Relaxed structures: Pna21 ZnGeN2(010) on I4/mmm BaO2(001)

1 cell of ZnGeN2(010) on 2 of BaO2(001), with [100] along [110]; the film is strained by +3.4% and −1.5% in the plane and −0.2% along its normal. The learned potential PET-MAD placed the film on the substrate, for up to three pairs of terminations. DFT then relaxed up to 6 Å on each side of the interface, with the rest of the substrate held and the rest of the film rigid, and the same atoms of each slab alone.

The interface (12 Ba, 12 Ge, 24 N, 24 O and 12 Zn atoms), relaxed in r2SCAN+rVV10:
84
Lattice="3.7904 3.7904 0 -3.7904 3.7904 0 0 0 51.2" pbc="T T F"
O -0.004 3.781 6.558
O -0.004 7.572 6.558
Ba -1.901 5.672 7.316
Ba 1.89 5.672 7.316
O -0.006 3.783 8.052
O -0.006 7.573 8.052
O 1.892 1.897 9.955
O 1.892 5.687 9.955
Ba -0.003 3.784 10.697
Ba -0.003 7.574 10.697
O -1.895 1.895 11.434
O 1.895 1.895 11.434
O 0 0 13.35
O 0 3.79 13.35
Ba -1.895 1.895 14.095
Ba 1.895 1.895 14.095
O 0 0 14.84
O 0 3.79 14.84
O -1.895 1.895 16.756
O 1.895 1.895 16.756
Ba 0 0 17.502
Ba 0 3.79 17.502
O -1.895 1.895 18.246
O 1.895 1.895 18.246
O 0 0 20.163
O 0 3.79 20.163
Ba -1.893 1.895 20.874
Ba 1.893 1.895 20.942
O -3.789 3.79 21.644
O -0.005 3.799 21.648
O 1.849 1.938 23.522
O 1.771 5.716 24.091
Ba -0.052 0.056 24.328
Ba -0.056 3.785 24.38
O -1.92 5.61 25.007
O -1.462 1.905 25.483
N 0.085 7.059 26.877
Zn 2.042 2.68 27.125
N 0.572 4.006 27.06
Ge 1.228 5.719 27.095
N -1.303 2.108 28.43
Zn 0.11 0.614 28.491
Ge -0.512 3.778 28.542
N -1.802 5.152 28.649
N 0.587 3.753 30.053
Ge 1.971 2.466 30.153
Zn 1.353 5.647 30.162
N -0.154 7.077 30.237
Ge 0.076 0.565 31.744
Zn -0.535 3.755 31.739
N -2.051 5.178 31.653
N -1.3 1.859 31.833
N 0.1 7.05 33.244
Zn 1.996 2.488 33.345
Ge 1.394 5.672 33.336
N 0.572 4.008 33.435
N -1.323 2.113 34.846
Zn 0.102 0.593 34.936
Ge -0.5 3.776 34.946
N -1.794 5.154 35.036
N 0.596 3.755 36.449
Ge 1.972 2.462 36.536
Zn 1.364 5.651 36.546
N -0.153 7.075 36.637
N -2.048 5.18 38.047
Ge 0.078 0.567 38.147
Zn -0.532 3.756 38.139
N -1.3 1.859 38.237
N 0.1 7.05 39.648
Zn 1.996 2.488 39.749
Ge 1.394 5.672 39.74
N 0.572 4.008 39.839
Zn 0.104 0.616 41.296
N -1.336 2.112 41.258
Ge -0.506 3.778 41.336
N -1.79 5.168 41.436
N 0.583 3.754 42.854
Ge 1.972 2.478 42.953
Zn 1.325 5.625 43.019
N -0.148 7.055 43.068
Ge 0.033 0.85 44.267
Zn -0.8 3.683 44.354
N -2.038 5.162 44.429
N -1.324 1.864 44.656

The strained slab of Pna21 ZnGeN2(010) alone (12 Ge, 24 N and 12 Zn atoms), relaxed in r2SCAN+rVV10:
48
Lattice="3.7904 3.7904 0 -3.7904 3.7904 0 0 0 32" pbc="T T F"
N 0.084 7.081 7.093
N 0.589 4.005 7.323
Zn 2.057 2.747 7.378
Ge 1.116 5.727 7.46
Zn 0.121 0.642 8.716
N -1.307 2.115 8.684
Ge -0.518 3.785 8.791
N -1.798 5.168 8.899
N 0.58 3.757 10.315
Ge 1.971 2.475 10.406
Zn 1.344 5.649 10.436
N -0.152 7.09 10.486
N -2.049 5.186 11.911
Ge 0.078 0.572 11.997
Zn -0.537 3.763 11.997
N -1.3 1.866 12.091
N 0.1 7.057 13.502
Zn 1.997 2.495 13.602
Ge 1.395 5.679 13.593
N 0.572 4.015 13.693
N -1.322 2.12 15.103
Zn 0.102 0.6 15.194
Ge -0.5 3.783 15.204
N -1.794 5.16 15.293
N 0.596 3.762 16.706
Ge 1.973 2.469 16.794
Zn 1.364 5.658 16.803
N -0.153 7.082 16.894
N -2.048 5.187 18.305
Ge 0.078 0.574 18.404
Zn -0.532 3.763 18.397
N -1.3 1.866 18.495
N 0.1 7.057 19.906
Zn 1.997 2.495 20.006
Ge 1.395 5.679 19.997
N 0.572 4.015 20.096
N -1.336 2.119 21.515
Zn 0.104 0.622 21.554
Ge -0.506 3.785 21.593
N -1.79 5.175 21.694
N 0.583 3.761 23.112
Ge 1.972 2.484 23.21
Zn 1.325 5.632 23.276
N -0.148 7.061 23.326
Ge 0.033 0.857 24.525
Zn -0.8 3.689 24.612
N -2.038 5.169 24.687
N -1.324 1.871 24.914

The interface (12 Ba, 12 Ge, 24 N, 24 O and 12 Zn atoms), relaxed in r2SCAN+rVV10:
84
Lattice="3.7904 3.7904 0 -3.7904 3.7904 0 0 0 51.2" pbc="T T F"
O -0.004 3.781 6.552
O -0.004 7.572 6.552
Ba -1.901 5.672 7.31
Ba 1.89 5.672 7.31
O -0.006 3.783 8.046
O -0.006 7.573 8.046
O 1.892 1.897 9.949
O 1.892 5.687 9.949
Ba -0.003 3.784 10.69
Ba -0.003 7.574 10.69
O -1.895 1.895 11.428
O 1.895 1.895 11.428
O 0 0 13.344
O 0 3.79 13.344
Ba -1.895 1.895 14.089
Ba 1.895 1.895 14.089
O 0 0 14.834
O 0 3.79 14.834
O -1.895 1.895 16.75
O 1.895 1.895 16.75
Ba 0 0 17.495
Ba 0 3.79 17.495
O -1.895 1.895 18.24
O 1.895 1.895 18.24
O 0 0 20.157
O 0 3.79 20.157
Ba -1.895 1.895 20.878
Ba -1.893 5.684 20.934
O 0.001 0.001 21.644
O 0 3.794 21.635
O 1.869 1.936 23.544
O -1.861 2.039 24.024
Ba 0.045 3.858 24.281
Ba -0.034 0.052 24.401
O -1.746 5.654 25.022
O 1.764 5.331 25.431
N -0.158 3.319 26.845
N -3.199 3.77 27.043
Zn 1.173 1.914 27.055
Ge -1.771 2.616 27.079
N 1.942 5.128 28.402
Ge 3.251 3.771 28.503
Zn 0.058 4.406 28.483
N -1.36 5.906 28.611
N -3.267 4.009 30.027
Ge 1.347 1.884 30.128
Zn -1.838 2.493 30.115
N 0.055 3.257 30.208
N -1.339 5.649 31.618
Zn 3.213 3.755 31.72
Ge 0.034 4.353 31.702
N 1.699 5.176 31.802
N -0.197 3.282 33.212
Zn 1.32 1.858 33.304
Ge -1.861 2.459 33.311
N -3.239 3.751 33.402
N 1.952 5.152 34.813
Ge 3.246 3.774 34.904
Zn 0.058 4.38 34.914
N -1.366 5.9 35.004
N -3.261 4.005 36.415
Ge 1.351 1.878 36.515
Zn -1.837 2.485 36.505
N 0.057 3.255 36.604
N -1.343 5.647 38.017
Zn 3.215 3.753 38.115
Ge 0.034 4.354 38.105
N 1.699 5.176 38.206
N -0.197 3.282 39.616
Zn 1.32 1.858 39.708
Ge -1.861 2.459 39.715
N -3.239 3.751 39.806
N 1.952 5.162 41.223
Ge 3.243 3.784 41.298
Zn 0.056 4.396 41.274
N -1.374 5.907 41.396
N -3.265 4.014 42.825
Ge 1.358 1.869 42.93
Zn -1.822 2.527 42.969
N 0.05 3.237 43.025
Ge 0.171 4.631 44.216
Zn 2.998 3.793 44.361
N -1.279 5.674 44.373
N 1.766 5.21 44.657

The strained slab of Pna21 ZnGeN2(010) alone (12 Ge, 24 N and 12 Zn atoms), relaxed in r2SCAN+rVV10:
48
Lattice="3.7904 3.7904 0 -3.7904 3.7904 0 0 0 32" pbc="T T F"
N -0.124 3.319 7.052
Zn 1.117 1.901 7.348
N -3.166 3.782 7.346
Ge -1.721 2.729 7.481
Zn 0.077 4.42 8.736
N 1.949 5.13 8.693
Ge 3.258 3.762 8.781
N -1.358 5.901 8.89
N -3.266 4.008 10.321
Ge 1.353 1.882 10.412
Zn -1.835 2.497 10.423
N 0.062 3.26 10.486
N -1.336 5.647 11.908
Zn 3.216 3.752 12.009
Ge 0.036 4.351 11.986
N 1.702 5.174 12.091
N -0.193 3.279 13.502
Zn 1.323 1.855 13.594
Ge -1.858 2.457 13.601
N -3.236 3.749 13.691
N 1.955 5.149 15.102
Ge 3.249 3.771 15.194
Zn 0.061 4.377 15.203
N -1.363 5.898 15.293
N -3.258 4.002 16.704
Ge 1.355 1.875 16.805
Zn -1.834 2.482 16.794
N 0.061 3.252 16.894
N -1.34 5.644 18.307
Zn 3.218 3.75 18.404
Ge 0.037 4.351 18.395
N 1.702 5.174 18.495
N -0.193 3.279 19.906
Zn 1.323 1.855 19.997
Ge -1.858 2.457 20.005
N -3.236 3.749 20.096
N 1.955 5.16 21.513
Ge 3.246 3.781 21.587
Zn 0.06 4.393 21.563
N -1.371 5.905 21.686
N -3.262 4.011 23.114
Ge 1.362 1.866 23.219
Zn -1.818 2.524 23.259
N 0.053 3.234 23.314
Ge 0.174 4.629 24.506
Zn 3.002 3.79 24.65
N -1.275 5.672 24.662
N 1.769 5.207 24.947
